Relaxed point defects in SnPbO4 (P2/c)

Each is one defect in a periodic cell, named by the atoms that it adds and removes. Nearby atoms may have rearranged, and its site needn't be the most stable one. Unless it was free, the lattice is the bulk crystal's, which may come from another functional.

O in place of one Sn atom (O65Pb16Sn15, charge +1, atomic moments summing to 0.8 μB), loosely relaxed in r2SCAN:
96
Lattice="9.7707 -5.8672 -0.1238 -9.7707 -5.8672 0.1238 0.1929 -5.8672 -10.6945" pbc="T T T"
O 4.031 -12.229 -10.453
O -0.906 -12.321 -10.32
O 3.843 -9.411 -10.294
O -0.877 -6.492 -10.29
O -5.72 -12.34 -10.244
O -1.111 -9.461 -10.201
O -6.064 -9.42 -10.102
O -0.694 -15.252 -10.041
Pb 2.656 -13.484 -9.489
Sn 0.172 -10.768 -9.36
Sn 5.099 -10.734 -9.424
Pb 2.596 -7.732 -9.424
O 0.153 -15.997 -9.333
Sn -4.759 -10.74 -9.297
Pb -2.266 -7.747 -9.299
Pb -2.315 -13.477 -9.233
O 1.005 -15.241 -8.654
O 6.4 -9.414 -8.61
O 6.076 -12.327 -8.468
O 1.447 -9.457 -8.513
O 1.249 -12.32 -8.398
O -3.507 -9.412 -8.422
O 1.206 -6.489 -8.426
O -3.684 -12.223 -8.256
O 3.921 -11.177 -7.752
O -0.977 -11.203 -7.678
O -5.95 -11.186 -7.612
O 3.767 -8.185 -7.633
O -1.145 -5.427 -7.614
O -1.143 -14.026 -7.53
O -6.14 -8.187 -7.525
O -1.14 -8.238 -7.543
Pb 7.451 -9.876 -6.752
Sn 0.131 -12.692 -6.68
Pb -2.348 -9.877 -6.663
Pb 2.564 -9.836 -6.729
Sn 4.966 -6.851 -6.714
Sn 0.086 -6.833 -6.735
Sn -4.802 -6.845 -6.636
Pb -7.194 -9.866 -6.534
O 1.376 -14.079 -5.862
O 6.278 -8.178 -5.891
O 6.046 -11.181 -5.777
O -3.531 -8.177 -5.791
O 1.376 -8.149 -5.846
O 1.154 -5.278 -5.771
O -3.733 -11.17 -5.662
O 1.195 -11.169 -5.729
O -1.01 -12.296 -4.989
O -0.987 -6.459 -4.968
O 3.846 -6.425 -5.032
O -1.218 -9.455 -4.868
O 3.701 -9.436 -4.941
O -5.909 -6.451 -4.927
O -1.17 -3.564 -4.852
O -6.055 -9.416 -4.794
Sn 4.961 -10.781 -4.072
Pb 7.433 -7.771 -4.096
Sn 0.072 -10.778 -4.021
Pb -2.377 -7.762 -4.008
Pb 2.497 -7.783 -4.04
Sn 0.076 -4.914 -4.008
Sn -4.815 -10.774 -3.948
Pb -7.245 -7.761 -3.895
O 1.315 -9.433 -3.173
O 6.227 -9.435 -3.209
O 1.367 -3.593 -3.161
O 1.133 -12.327 -3.073
O -3.571 -9.417 -3.106
O 6.064 -6.427 -3.113
O -3.706 -6.451 -2.973
O 1.154 -6.435 -3.041
O 3.871 -5.31 -2.36
O -1.018 -11.151 -2.266
O -1.045 -5.306 -2.3
O -1.23 -8.211 -2.163
O 3.633 -8.192 -2.24
O -5.892 -5.317 -2.248
O -1.222 -2.273 -2.168
O -6.093 -8.178 -2.11
Pb -2.429 -9.867 -1.366
Pb 2.445 -9.906 -1.383
Sn 4.945 -6.857 -1.432
Pb 2.491 -4.007 -1.357
Sn -4.819 -6.847 -1.266
Sn 0.021 -6.828 -1.344
Pb -2.411 -3.973 -1.296
Sn 0.08 -0.947 -1.288
O 1.282 -8.165 -0.486
O 6.147 -8.192 -0.518
O 1.275 -2.383 -0.476
O -3.485 -8.191 -0.373
O 6.095 -5.319 -0.414
O -8.491 -5.427 -0.29
O -3.769 -5.312 -0.273
O 1.126 -5.339 -0.347

O in place of one Sn atom (O65Pb16Sn15, charge -1, atomic moments summing to 0.9 μB), loosely relaxed in r2SCAN:
96
Lattice="9.7707 -5.8672 -0.1238 -9.7707 -5.8672 0.1238 0.1929 -5.8672 -10.6945" pbc="T T T"
O 8.74 -12.261 -10.545
O 3.983 -12.292 -10.412
O -0.931 -12.236 -10.365
O -1.092 -15.097 -10.285
O -5.727 -12.321 -10.253
O 3.775 -9.433 -10.272
O -1.089 -9.437 -10.22
O -6.066 -9.465 -10.088
Pb 2.624 -13.581 -9.463
Pb -2.299 -13.593 -9.389
Sn 0.181 -10.767 -9.381
Sn 5.048 -10.766 -9.432
Pb -2.229 -7.688 -9.396
Pb 2.584 -7.702 -9.413
Sn -4.695 -10.75 -9.322
O 0.109 -16.32 -8.729
O 6.327 -9.453 -8.571
O 6.122 -12.306 -8.457
O 1.429 -9.458 -8.486
O -3.45 -9.387 -8.469
O 1.203 -12.381 -8.428
O 0.978 -15.371 -8.261
O -3.61 -12.269 -8.32
O 1.48 -6.483 -8.186
O 3.894 -11.215 -7.754
O -0.92 -11.14 -7.662
O -0.746 -5.131 -7.685
O -5.789 -11.124 -7.59
O 3.815 -8.204 -7.625
O -1.238 -13.957 -7.512
O -6.131 -8.206 -7.511
O -1.158 -8.094 -7.55
Pb 7.39 -9.758 -6.76
Sn 5.01 -6.828 -6.75
Sn 0.12 -12.704 -6.69
Pb -2.325 -9.834 -6.701
Pb 2.597 -9.84 -6.724
Sn -4.787 -6.858 -6.659
Sn 0.228 -6.906 -6.7
Pb -7.181 -9.933 -6.528
O 1.381 -14.072 -5.85
O 6.077 -11.164 -5.825
O -3.534 -8.188 -5.782
O 1.394 -8.248 -5.752
O 6.246 -8.143 -5.831
O -3.679 -11.16 -5.661
O 1.226 -11.197 -5.733
O 1.225 -5.344 -5.675
O -1.009 -6.425 -5.079
O 3.871 -6.422 -5.055
O -1.004 -12.298 -5.001
O -1.176 -9.438 -4.921
O 3.728 -9.449 -4.933
O -5.875 -6.456 -4.949
O -1.174 -3.569 -4.895
O -6.045 -9.425 -4.795
Sn 4.985 -10.793 -4.089
Pb 7.443 -7.74 -4.072
Sn 0.086 -10.777 -4.035
Pb -2.353 -7.781 -4.007
Pb 2.55 -7.776 -4.002
Sn 0.059 -4.932 -4.018
Sn -4.786 -10.772 -3.942
Pb -7.278 -7.748 -3.929
O 6.253 -9.452 -3.242
O 1.335 -9.446 -3.17
O 1.342 -3.603 -3.182
O 1.125 -12.328 -3.067
O -3.51 -9.465 -3.078
O 1.126 -6.47 -3.053
O 6.025 -6.46 -3.112
O -3.717 -6.458 -3.016
O 3.813 -5.329 -2.396
O -1.042 -11.155 -2.345
O -5.908 -5.305 -2.278
O -1.056 -5.299 -2.326
O -6.136 -8.167 -2.153
O -1.222 -8.159 -2.238
O 3.636 -8.214 -2.217
O -1.205 -2.294 -2.192
Pb 2.4 -9.943 -1.355
Sn 4.908 -6.843 -1.413
Pb 2.468 -3.978 -1.377
Pb -2.368 -9.872 -1.255
Sn -4.864 -6.824 -1.305
Sn 0.007 -6.836 -1.338
Pb -2.407 -3.964 -1.309
Sn 0.024 -0.903 -1.259
O -3.661 -8.171 -0.451
O 1.283 -8.167 -0.483
O 6.106 -8.216 -0.548
O 5.939 -5.287 -0.452
O 1.25 -2.36 -0.468
O 1.128 -5.327 -0.372
O -3.783 -5.283 -0.329
O -8.52 -5.435 -0.248

Pb in place of one O atom (O63Pb17Sn16, charge +4), loosely relaxed in r2SCAN:
96
Lattice="9.7707 -5.8672 -0.1238 -9.7707 -5.8672 0.1238 0.1929 -5.8672 -10.6945" pbc="T T T"
O -5.874 -12.378 -10.319
O -0.904 -12.359 -10.334
O 3.975 -12.344 -10.308
O 3.709 -9.433 -10.334
O -0.943 -6.476 -10.287
O -1.144 -15.335 -10.226
O -1.223 -9.492 -10.152
O -5.993 -9.48 -10.1
Sn 5.033 -10.694 -9.491
Sn 0.136 -16.644 -9.396
Pb 2.556 -13.662 -9.387
Sn -4.767 -10.925 -9.375
Sn 0.186 -10.791 -9.439
Pb 2.509 -7.787 -9.43
Pb -2.294 -13.618 -9.347
Pb -2.387 -7.752 -9.344
O 6.29 -9.377 -8.557
O 1.424 -15.329 -8.503
O 1.298 -9.396 -8.467
O 1.286 -12.268 -8.398
O 6.221 -12.147 -8.435
O -3.698 -12.349 -8.299
O -3.602 -9.54 -8.272
O 1.178 -6.461 -8.347
O -0.986 -11.303 -7.797
O 3.964 -10.936 -7.741
O -1.098 -14.051 -7.571
O 3.762 -13.673 -7.554
O -5.921 -11.145 -7.578
O -1.292 -8.27 -7.579
O 3.655 -8.147 -7.646
O -0.774 -5.188 -7.485
Pb 7.444 -9.745 -6.79
Sn -0.037 -7.024 -6.755
Sn 0.142 -12.687 -6.713
Sn 5.06 -12.304 -6.742
Pb 2.5 -9.787 -6.709
Sn 4.925 -6.91 -6.741
Pb -2.076 -10.055 -6.617
Pb -5.091 -9.448 -6.625
Pb -8.184 -10.232 -6.354
O 6.296 -8.079 -5.858
O 1.399 -13.97 -5.841
O -3.595 -8.045 -5.845
O 1.389 -8.036 -5.822
O 1.096 -11.077 -5.748
O -3.812 -11.01 -5.69
O 6.164 -11.017 -5.657
O -1.123 -12.173 -5.078
O 3.864 -12.186 -5.057
O -0.958 -6.399 -5.018
O 3.831 -6.424 -5.037
O 3.682 -9.362 -4.948
O -1.16 -9.335 -4.882
O -1.115 -3.516 -4.893
O -6.127 -9.518 -4.793
Pb 7.418 -7.725 -4.06
Sn 0.047 -10.77 -3.977
Sn 4.901 -10.696 -4.001
Pb 2.489 -7.772 -3.971
Pb -7.263 -7.692 -3.955
Pb -2.434 -7.74 -3.969
Sn -4.885 -10.856 -3.797
Sn -0.14 -4.9 -3.811
O 1.342 -3.654 -3.277
O 6.225 -9.424 -3.182
O 1.066 -12.352 -3.076
O -3.576 -9.475 -3.131
O 1.318 -9.459 -3.13
O 5.983 -6.492 -3.052
O 1.06 -6.446 -3.063
O -3.801 -6.453 -3.004
O -1.123 -11.224 -2.33
O 3.725 -5.394 -2.318
O -6.162 -8.231 -2.213
O -1.266 -8.234 -2.24
O 3.637 -8.243 -2.231
O -1.207 -5.407 -2.226
O -5.982 -5.344 -2.224
O -1.238 -2.38 -2.191
Pb 2.386 -3.99 -1.414
Pb -2.459 -9.879 -1.317
Pb 2.443 -9.903 -1.33
Sn -4.906 -6.919 -1.308
Sn -0.013 -6.929 -1.332
Sn 4.837 -6.884 -1.337
Pb -2.499 -4.007 -1.256
Sn -0.035 -0.987 -1.335
O 1.259 -8.237 -0.479
O 6.068 -8.245 -0.48
O 5.944 -5.333 -0.454
O 1.182 -2.37 -0.5
O 1.067 -11.229 -0.368
O -3.654 -8.233 -0.421
O 1.055 -5.339 -0.436
O -3.807 -5.406 -0.311

Pb in place of one O atom (O63Pb17Sn16, charge +6), loosely relaxed in r2SCAN:
96
Lattice="9.7707 -5.8672 -0.1238 -9.7707 -5.8672 0.1238 0.1929 -5.8672 -10.6945" pbc="T T T"
O -0.946 -6.51 -10.359
O -5.833 -12.401 -10.324
O -0.879 -12.361 -10.293
O 4.002 -12.335 -10.311
O 3.722 -9.458 -10.312
O -1.102 -15.362 -10.181
O -1.231 -9.464 -10.191
O -6.003 -9.488 -10.074
Sn 0.178 -16.752 -9.489
Sn 5.047 -10.705 -9.474
Pb 2.55 -13.58 -9.421
Sn -4.725 -10.938 -9.388
Sn 0.175 -10.722 -9.445
Pb 2.553 -7.792 -9.427
Pb -2.413 -7.742 -9.386
Pb -2.245 -13.625 -9.347
O 6.334 -9.367 -8.565
O 1.513 -15.442 -8.544
O 1.246 -12.21 -8.377
O 6.243 -12.141 -8.407
O 1.306 -9.361 -8.43
O 1.147 -6.506 -8.374
O -3.61 -12.363 -8.29
O -3.735 -9.48 -8.275
O -1.064 -11.114 -7.793
O -5.92 -11.313 -7.686
O 4.025 -10.975 -7.701
O 3.754 -8.213 -7.679
O 3.668 -13.688 -7.567
O -1.366 -8.164 -7.577
O -0.746 -5.15 -7.466
O -0.965 -14.028 -7.442
Pb 7.269 -9.809 -6.76
Sn 0.038 -7.093 -6.753
Sn 0.058 -12.367 -6.685
Pb 2.575 -9.779 -6.708
Pb -5.445 -9.587 -6.664
Sn 4.952 -6.922 -6.747
Pb -2.283 -9.888 -6.636
Pb -9.153 -9.493 -6.573
Sn -4.715 -6.569 -6.615
O 1.396 -13.685 -5.836
O -3.715 -8.188 -5.811
O 6.362 -8.078 -5.847
O 1.498 -8.016 -5.822
O -3.91 -10.995 -5.724
O 1.103 -10.935 -5.691
O -3.575 -5.299 -5.497
O 3.856 -12.214 -5.057
O -0.894 -3.639 -5.052
O -1.155 -12.092 -5.027
O 3.875 -6.458 -5.025
O -0.861 -6.429 -5.023
O 3.756 -9.374 -4.949
O -1.162 -9.287 -4.93
O -6.25 -9.544 -4.752
Sn 4.909 -10.738 -3.99
Pb -2.428 -7.769 -3.97
Pb 2.55 -7.78 -3.951
Pb 7.42 -7.644 -4.031
Sn 0.035 -10.686 -3.927
Pb -7.213 -7.692 -3.873
Sn -4.9 -10.828 -3.809
Sn -0.078 -4.989 -3.744
O 6.337 -9.483 -3.291
O 1.322 -3.647 -3.253
O 1.07 -12.347 -3.109
O -3.561 -9.495 -3.12
O 1.358 -9.438 -3.087
O -3.782 -6.489 -3.002
O 1.112 -6.487 -2.994
O 5.986 -6.461 -3.047
O -1.113 -11.245 -2.315
O 3.727 -5.41 -2.322
O -1.191 -2.43 -2.271
O -6.12 -8.287 -2.169
O -1.24 -8.28 -2.233
O 3.7 -8.277 -2.225
O -1.207 -5.459 -2.206
O -5.962 -5.393 -2.226
Pb 2.397 -4.028 -1.391
Sn 0.004 -1.042 -1.381
Pb -2.447 -9.904 -1.299
Pb 2.504 -9.919 -1.313
Sn -4.865 -6.958 -1.294
Sn -0.012 -6.974 -1.296
Sn 4.851 -6.871 -1.345
Pb -2.496 -4.019 -1.291
O 6.075 -8.258 -0.529
O 1.192 -2.412 -0.488
O -3.617 -8.266 -0.398
O 1.256 -8.279 -0.436
O 1.063 -5.367 -0.407
O 5.973 -5.356 -0.422
O -8.647 -5.424 -0.29
O -3.78 -5.42 -0.331

Pb in place of one O atom (O63Pb17Sn16, charge +5, atomic moments summing to 0.8 μB), loosely relaxed in r2SCAN:
96
Lattice="9.7707 -5.8672 -0.1238 -9.7707 -5.8672 0.1238 0.1929 -5.8672 -10.6945" pbc="T T T"
O -5.885 -12.37 -10.317
O -0.901 -12.359 -10.328
O 3.993 -12.321 -10.32
O 3.719 -9.425 -10.344
O -0.946 -6.5 -10.28
O -1.138 -15.337 -10.23
O -1.238 -9.489 -10.153
O -6.015 -9.477 -10.07
Sn 5.049 -10.677 -9.494
Sn 0.113 -16.667 -9.405
Pb 2.563 -13.585 -9.403
Sn -4.766 -10.938 -9.365
Sn 0.176 -10.777 -9.439
Pb 2.514 -7.796 -9.432
Pb -2.292 -13.613 -9.349
Pb -2.405 -7.761 -9.336
O 1.482 -15.36 -8.562
O 6.312 -9.372 -8.552
O 1.29 -9.386 -8.46
O 1.285 -12.248 -8.386
O 6.231 -12.135 -8.43
O -3.708 -12.356 -8.287
O -3.596 -9.553 -8.275
O 1.187 -6.453 -8.331
O -0.997 -11.318 -7.802
O 3.963 -10.927 -7.753
O -1.047 -14.081 -7.594
O 3.762 -13.666 -7.567
O -5.936 -11.125 -7.562
O -1.294 -8.281 -7.58
O 3.655 -8.145 -7.646
O -0.737 -5.173 -7.463
Pb 7.453 -9.751 -6.781
Sn 0.139 -12.684 -6.706
Sn 5.055 -12.289 -6.744
Pb 2.502 -9.782 -6.705
Sn -0.049 -7.035 -6.745
Sn 4.919 -6.913 -6.729
Pb -2.065 -10.069 -6.605
Pb -5.058 -9.427 -6.629
Pb -8.108 -10.253 -6.4
O 1.408 -13.996 -5.87
O 6.315 -8.069 -5.869
O -3.59 -8.027 -5.848
O 1.394 -8.023 -5.819
O 1.101 -11.083 -5.744
O -3.815 -11.008 -5.691
O 6.159 -11.009 -5.653
O -1.122 -12.175 -5.079
O 3.852 -12.182 -5.06
O -0.962 -6.388 -5.016
O 3.818 -6.421 -5.036
O 3.683 -9.351 -4.943
O -1.154 -9.328 -4.88
O -1.109 -3.506 -4.894
O -6.151 -9.53 -4.823
Pb 7.418 -7.727 -4.056
Sn 0.042 -10.771 -3.972
Sn 4.895 -10.697 -3.996
Pb 2.482 -7.768 -3.959
Pb -7.267 -7.694 -3.958
Pb -2.437 -7.735 -3.963
Sn -4.889 -10.852 -3.804
Sn -0.153 -4.892 -3.801
O 1.347 -3.662 -3.292
O 6.211 -9.417 -3.177
O 1.062 -12.36 -3.079
O -3.585 -9.47 -3.138
O 1.311 -9.458 -3.129
O 5.979 -6.492 -3.062
O 1.052 -6.441 -3.059
O -3.809 -6.452 -3.001
O -1.124 -11.233 -2.326
O 3.722 -5.397 -2.326
O -6.164 -8.238 -2.22
O -1.264 -8.24 -2.241
O 3.621 -8.242 -2.207
O -1.216 -5.41 -2.219
O -5.988 -5.343 -2.216
O -1.244 -2.392 -2.189
Pb 2.386 -3.997 -1.418
Pb -2.46 -9.878 -1.326
Pb 2.423 -9.915 -1.332
Sn -4.912 -6.924 -1.306
Sn -0.018 -6.93 -1.33
Sn 4.846 -6.877 -1.349
Pb -2.514 -4.011 -1.255
Sn -0.037 -1.002 -1.338
O 6.03 -8.265 -0.463
O 1.258 -8.238 -0.467
O 5.957 -5.336 -0.456
O 1.178 -2.383 -0.497
O 1.061 -11.242 -0.363
O -3.653 -8.234 -0.419
O 1.06 -5.346 -0.425
O -3.814 -5.413 -0.303

Sn in place of one O atom (O63Pb16Sn17, charge +4), loosely relaxed in r2SCAN:
96
Lattice="9.7707 -5.8672 -0.1238 -9.7707 -5.8672 0.1238 0.1929 -5.8672 -10.6945" pbc="T T T"
O -5.77 -12.353 -10.266
O 3.99 -12.38 -10.331
O -0.85 -12.31 -10.299
O 3.75 -9.489 -10.269
O -1.132 -9.402 -10.283
O -0.922 -6.498 -10.344
O -1.105 -15.329 -10.18
O -6.035 -9.498 -10.08
Sn 0.182 -16.725 -9.495
Pb -2.231 -13.594 -9.363
Sn 5.011 -10.81 -9.432
Sn 0.197 -10.671 -9.44
Pb -2.389 -7.763 -9.387
Pb 2.631 -7.764 -9.407
Pb 2.589 -13.642 -9.303
Sn -4.67 -10.806 -9.343
O 6.315 -9.42 -8.627
O 1.264 -15.309 -8.49
O 1.274 -12.155 -8.38
O -3.545 -9.393 -8.434
O 1.375 -9.319 -8.44
O -3.527 -12.31 -8.317
O 6.182 -12.235 -8.343
O 1.215 -6.415 -8.341
O -1.011 -10.973 -7.752
O -5.75 -11.321 -7.691
O 3.998 -11.155 -7.652
O 3.84 -8.224 -7.651
O -1.289 -8.151 -7.601
O -0.829 -5.1 -7.495
O -1.08 -13.859 -7.444
O -6.118 -8.285 -7.398
Pb 7.032 -10.037 -6.806
Sn 0.071 -7.065 -6.764
Sn 5.075 -6.883 -6.768
Sn 0.214 -15.205 -6.745
Sn 0.091 -12.263 -6.687
Pb 2.637 -9.794 -6.716
Pb -2.421 -9.82 -6.639
Sn -4.856 -6.941 -6.595
Pb -6.922 -10.262 -6.378
O 1.246 -13.747 -5.87
O 6.311 -8.216 -5.877
O 1.553 -7.992 -5.855
O -3.519 -8.181 -5.714
O -3.719 -11.183 -5.647
O 1.174 -10.909 -5.65
O -3.685 -5.505 -5.498
O 3.785 -12.255 -5.059
O 3.801 -6.322 -5.12
O -1.025 -3.669 -5.097
O -1.078 -12.135 -4.986
O -0.808 -6.408 -5.041
O 3.776 -9.382 -4.929
O -1.13 -9.31 -4.93
O -5.932 -9.325 -4.719
Pb 7.434 -7.696 -4.114
Sn 4.899 -10.796 -4.002
Pb 2.571 -7.756 -3.982
Sn -4.771 -10.765 -3.892
Sn 0.037 -10.672 -3.92
Pb -2.356 -7.756 -3.944
Pb -7.255 -7.728 -3.908
Sn -0.05 -4.959 -3.797
O 6.346 -9.519 -3.335
O 1.386 -3.667 -3.315
O 1.104 -12.321 -3.087
O -3.481 -9.477 -3.066
O 1.358 -9.401 -3.088
O 5.988 -6.498 -3.123
O -3.782 -6.503 -2.978
O 1.151 -6.45 -3.011
O 3.818 -5.341 -2.369
O -1.079 -11.213 -2.273
O 3.702 -8.229 -2.252
O -1.175 -5.437 -2.253
O -1.158 -2.42 -2.314
O -1.196 -8.236 -2.194
O -5.954 -5.347 -2.207
O -6.151 -8.213 -2.125
Sn 4.877 -6.838 -1.385
Pb 2.47 -3.998 -1.394
Sn 0.022 -1.036 -1.378
Pb -2.435 -9.884 -1.265
Pb 2.495 -9.865 -1.321
Sn -4.866 -6.906 -1.266
Sn 0.047 -6.919 -1.288
Pb -2.474 -3.999 -1.325
O 6.119 -8.216 -0.589
O 1.26 -2.364 -0.485
O 1.135 -11.259 -0.407
O -3.604 -8.225 -0.398
O 1.301 -8.214 -0.403
O 5.986 -5.366 -0.396
O 1.076 -5.285 -0.437
O -3.769 -5.361 -0.324

Sn in place of one O atom (O63Pb16Sn17, charge +6), loosely relaxed in r2SCAN:
96
Lattice="9.7707 -5.8672 -0.1238 -9.7707 -5.8672 0.1238 0.1929 -5.8672 -10.6945" pbc="T T T"
O 8.815 -12.22 -10.483
O 4.012 -12.366 -10.391
O 3.815 -9.472 -10.386
O -5.735 -12.369 -10.277
O -0.823 -12.359 -10.312
O -1.123 -9.392 -10.297
O -6.12 -9.469 -10.119
Sn 5.03 -10.796 -9.509
Sn 0.204 -10.665 -9.463
Pb 2.532 -13.573 -9.44
Sn -4.719 -10.735 -9.402
Pb 2.687 -7.843 -9.446
Pb -2.353 -7.745 -9.375
Pb -2.361 -13.346 -9.346
Sn -9.384 -11.07 -9.244
O 6.498 -9.431 -8.837
O -3.577 -9.36 -8.451
O 1.456 -9.4 -8.498
O 1.327 -15.401 -8.386
O 1.299 -12.165 -8.404
O 6.187 -12.188 -8.391
O -3.633 -12.176 -8.268
O 1.277 -6.604 -8.303
O -5.929 -11.314 -7.79
O -1.017 -11.012 -7.795
O 4.082 -11.048 -7.674
O 3.878 -8.253 -7.69
O -0.931 -5.111 -7.676
O -1.081 -13.861 -7.566
O -1.228 -8.11 -7.59
O -6.101 -8.148 -7.525
Pb 6.886 -9.988 -6.892
Sn 4.956 -6.834 -6.766
Sn 0.065 -15.296 -6.739
Sn 0.098 -12.315 -6.729
Pb -2.405 -9.799 -6.688
Pb 2.606 -9.806 -6.722
Sn 0.1 -6.961 -6.662
Pb -6.763 -9.951 -6.558
Sn -4.828 -6.857 -6.631
O 1.266 -13.884 -5.964
O 6.263 -8.151 -5.961
O -3.588 -8.183 -5.772
O 1.462 -8.123 -5.821
O 1.148 -5.074 -5.833
O -3.849 -11.083 -5.739
O 1.185 -10.997 -5.667
O -3.692 -5.469 -5.503
O 3.772 -12.269 -5.081
O 3.758 -6.328 -5.141
O -1.202 -3.665 -5.126
O -1.075 -12.19 -5.024
O 3.76 -9.384 -4.951
O -0.96 -6.451 -5.003
O -1.221 -9.357 -4.925
O -6.088 -9.343 -4.731
Pb 7.403 -7.741 -4.167
Sn 4.871 -10.786 -4.008
Sn 0.01 -10.673 -3.981
Pb 2.543 -7.755 -4.029
Pb -2.421 -7.722 -4.014
Sn -4.846 -10.791 -3.945
Pb -7.334 -7.683 -3.913
Sn 0.028 -4.965 -3.945
O 6.259 -9.463 -3.307
O -3.633 -9.403 -3.162
O 6.008 -6.456 -3.164
O 1.265 -3.542 -3.237
O 1.072 -12.263 -3.073
O 1.303 -9.383 -3.123
O -3.781 -6.46 -2.974
O 1.155 -6.445 -3.043
O 3.812 -5.334 -2.39
O -1.072 -11.149 -2.272
O 3.63 -8.199 -2.256
O -1.114 -5.372 -2.321
O -1.241 -2.344 -2.296
O -6.178 -8.188 -2.163
O -1.28 -8.241 -2.193
O -5.962 -5.325 -2.198
Pb -2.553 -9.893 -1.459
Pb 2.422 -4 -1.454
Pb 2.437 -9.854 -1.387
Sn 0.011 -6.891 -1.375
Sn 4.895 -6.86 -1.445
Pb -2.461 -3.994 -1.36
Sn -0.009 -1.026 -1.385
Sn -4.878 -6.907 -1.296
O 6.112 -8.22 -0.567
O 6.025 -5.359 -0.461
O 1.233 -2.357 -0.479
O 1.102 -8.308 -0.389
O -3.519 -8.228 -0.416
O 1.109 -5.35 -0.424
O -8.626 -5.397 -0.277
O -3.721 -5.398 -0.297

Sn in place of one O atom (O63Pb16Sn17, charge +5, atomic moments summing to 0.8 μB), loosely relaxed in r2SCAN:
96
Lattice="9.7707 -5.8672 -0.1238 -9.7707 -5.8672 0.1238 0.1929 -5.8672 -10.6945" pbc="T T T"
O -5.771 -12.365 -10.288
O 4.006 -12.359 -10.346
O -0.845 -12.31 -10.288
O 3.749 -9.479 -10.287
O -1.137 -9.398 -10.279
O -0.934 -6.499 -10.329
O -1.084 -15.333 -10.141
O -6.063 -9.504 -10.065
Sn 0.179 -16.746 -9.454
Sn 5.021 -10.784 -9.455
Pb -2.234 -13.578 -9.361
Pb 2.586 -13.588 -9.364
Sn -4.663 -10.819 -9.38
Sn 0.197 -10.661 -9.443
Pb -2.401 -7.762 -9.386
Pb 2.624 -7.764 -9.409
O 6.308 -9.386 -8.642
O 1.349 -15.371 -8.36
O 1.297 -12.155 -8.378
O -3.56 -9.407 -8.441
O 1.375 -9.323 -8.431
O -3.545 -12.3 -8.31
O 6.213 -12.189 -8.345
O 1.198 -6.437 -8.314
O -5.814 -11.362 -7.762
O -0.99 -10.974 -7.748
O 3.829 -8.227 -7.657
O 4.039 -11.112 -7.647
O -1.31 -8.152 -7.597
O -1.066 -13.839 -7.45
O -6.033 -8.19 -7.483
O -0.834 -5.095 -7.473
Pb 6.995 -10.023 -6.824
Sn 5.041 -6.885 -6.766
Sn 0.156 -15.204 -6.712
Sn 0.11 -12.269 -6.689
Pb -2.418 -9.829 -6.655
Pb 2.637 -9.796 -6.707
Sn 0.068 -7.104 -6.745
Sn -4.802 -6.874 -6.588
Pb -6.744 -10.011 -6.549
O 1.303 -13.802 -5.896
O 6.318 -8.194 -5.888
O 1.534 -8.04 -5.828
O -3.791 -11.139 -5.692
O -3.534 -8.187 -5.722
O 1.204 -10.955 -5.625
O -3.652 -5.492 -5.467
O 3.794 -12.259 -5.063
O 3.775 -6.317 -5.129
O -1.037 -3.676 -5.069
O -1.064 -12.152 -4.99
O -0.795 -6.42 -5.03
O 3.788 -9.378 -4.928
O -1.136 -9.321 -4.943
O -5.972 -9.311 -4.724
Pb 7.438 -7.706 -4.11
Sn 4.896 -10.791 -3.987
Pb 2.576 -7.753 -3.973
Sn -4.791 -10.785 -3.896
Sn 0.028 -10.67 -3.915
Pb -2.369 -7.773 -3.947
Pb -7.277 -7.688 -3.879
Sn -0.054 -4.973 -3.774
O 6.34 -9.514 -3.323
O 1.386 -3.671 -3.328
O 1.087 -12.31 -3.061
O -3.496 -9.494 -3.075
O 1.353 -9.406 -3.08
O 5.979 -6.514 -3.143
O -3.785 -6.511 -2.983
O 1.151 -6.459 -2.989
O 3.809 -5.353 -2.377
O -1.091 -11.221 -2.271
O -1.157 -2.425 -2.31
O -1.202 -8.25 -2.196
O 3.685 -8.236 -2.229
O -5.968 -5.37 -2.209
O -1.181 -5.446 -2.236
O -6.143 -8.237 -2.148
Sn 4.886 -6.843 -1.399
Pb 2.458 -4.01 -1.402
Sn 0.003 -1.039 -1.354
Pb -2.421 -9.886 -1.257
Pb 2.482 -9.89 -1.319
Sn -4.862 -6.929 -1.277
Sn 0.032 -6.928 -1.284
Pb -2.47 -3.998 -1.322
O 6.106 -8.227 -0.581
O 1.254 -2.373 -0.485
O 1.256 -8.251 -0.379
O -3.593 -8.236 -0.396
O 5.994 -5.367 -0.409
O 1.09 -5.31 -0.42
O -3.76 -5.38 -0.341
O -8.642 -5.403 -0.249
